Relaxed structures from a DFT study of the aqueous cleavage of the Si-C bond of Si(OH)3-C(SiH3)3 (a cluster model of SiC or SiCO) by HF; 3 further explicit waters

They can include metastable forms and fragments. Learned potentials proposed many of the starting structures.

The reactants' complex (1 C, 1 F, 19 H, 6 O and 4 Si atoms, singlet), relaxed in B3LYP-D4 in a continuum of water:
31
pbc="F F F"
O -0.131 1.367 0.167
Si 0.02 -0.256 0.128
O -1.269 -0.786 -0.779
O 1.423 -0.763 -0.539
C -0.071 -0.913 1.859
Si 0.984 0.141 3.015
Si 0.554 -2.693 1.919
Si -1.853 -0.885 2.483
F 1.651 -0.616 -3.183
O -2.09 0.667 -2.974
O 1.178 2.973 -1.609
O 0.404 1.336 -3.65
H 0.35 1.943 -0.475
H -1.351 -1.736 -0.957
H 1.537 -0.737 -1.52
H 0.252 1.366 3.425
H 2.258 0.533 2.363
H 1.305 -0.64 4.238
H 0.043 -3.352 3.149
H 2.036 -2.735 1.947
H 0.066 -3.458 0.744
H -2.537 0.37 2.088
H -1.857 -0.976 3.966
H -2.613 -2.04 1.941
H 0.691 2 -2.974
H 1.079 0.276 -3.417
H -2.631 1.414 -2.675
H 2.138 3.018 -1.471
H 0.877 3.896 -1.617
H -1.892 0.15 -2.159
H -0.553 1.136 -3.435

The products' complex (1 C, 1 F, 19 H, 6 O and 4 Si atoms, singlet), relaxed in B3LYP-D4 in a continuum of water:
31
pbc="F F F"
O -0.812 -1.597 0.781
Si -1.094 -0.789 2.159
O -1.657 0.684 1.841
O 0.177 -0.745 3.177
C 0.863 1.071 -0.712
Si 0.621 1.709 -2.458
Si 2.074 -0.36 -0.615
Si 1.222 2.431 0.528
F -2.181 -1.61 3.021
O -2.87 1.263 -0.428
O 0.586 -3.831 0.732
O -2.069 -1.056 -1.62
H -0.29 -2.452 0.787
H -0.116 0.651 -0.423
H 0.969 -0.25 2.914
H 0.22 0.6 -3.363
H 1.874 2.311 -2.982
H -0.445 2.745 -2.49
H 1.608 -1.502 -1.439
H 3.405 0.064 -1.123
H 2.246 -0.817 0.787
H 2.471 3.15 0.16
H 1.404 1.868 1.891
H 0.112 3.417 0.565
H 1.524 -3.648 0.904
H -1.418 -0.993 -2.335
H -2.119 0.914 0.98
H 0.328 -4.46 1.425
H -1.553 -1.309 -0.821
H -2.48 2.046 -0.847
H -2.6 0.497 -0.996

An intermediate (1 C, 1 F, 19 H, 6 O and 4 Si atoms, singlet), relaxed in B3LYP-D4 in a continuum of water:
31
pbc="F F F"
O -0.842 1.406 0.44
Si -0.2 1.15 -1.216
O -0.111 2.822 -1.374
O -1.59 0.251 -1.591
C 1.323 0.18 -0.611
Si 0.868 -1.636 -0.465
Si 1.871 0.793 1.082
Si 2.746 0.327 -1.837
F 0.289 0.985 -2.902
O -0.83 -1.563 3.467
O -2.238 -0.02 1.872
O -3.258 -1.285 -0.132
H 0.11 -1.357 3.334
H 0.209 3.108 -2.241
H -1.578 -0.073 -2.504
H 2.034 -2.419 0.031
H -0.248 -1.85 0.486
H 0.478 -2.203 -1.781
H 3.277 0.368 1.332
H 1.855 2.274 1.177
H 1.072 0.226 2.195
H 2.978 1.734 -2.25
H 4.007 -0.138 -1.194
H 2.566 -0.518 -3.043
H -1.004 2.335 0.658
H -0.912 -2.5 3.227
H -1.684 -0.625 2.458
H -2.729 -0.595 1.192
H -1.589 0.601 1.262
H -2.695 -0.734 -0.738
H -4.175 -1.043 -0.335

An intermediate (1 C, 1 F, 19 H, 6 O and 4 Si atoms, singlet), relaxed in B3LYP-D4 in a continuum of water:
31
pbc="F F F"
O 1.538 -0.282 2.768
Si 0.051 -0.923 2.552
O -0.849 0.214 1.841
O 0.021 -2.363 1.812
C -0.321 -0.601 -2.173
Si -1.236 0.098 -3.58
Si -0.046 -2.392 -2.173
Si 1.002 0.424 -1.464
F -0.545 -1.252 4.009
O -2.242 -0.407 -0.134
O 2.184 2.288 1.965
O -0.26 2.692 1.754
H 2.221 -0.788 3.237
H -1.47 -0.035 1.023
H -2.86 0.301 -0.373
H -2.476 -0.68 -3.89
H -1.675 1.504 -3.317
H -0.514 0.18 -4.896
H 0.965 -2.953 -3.131
H 0.451 -2.877 -0.841
H -1.293 -3.168 -2.451
H 0.524 1.787 -1.079
H 2.199 0.691 -2.334
H 1.575 -0.192 -0.23
H 2.626 2.783 2.674
H 0.259 -2.451 0.871
H -1.555 -0.469 -0.92
H -0.621 3.167 2.525
H 2.121 1.357 2.285
H 0.799 2.633 1.86
H -0.574 1.713 1.81
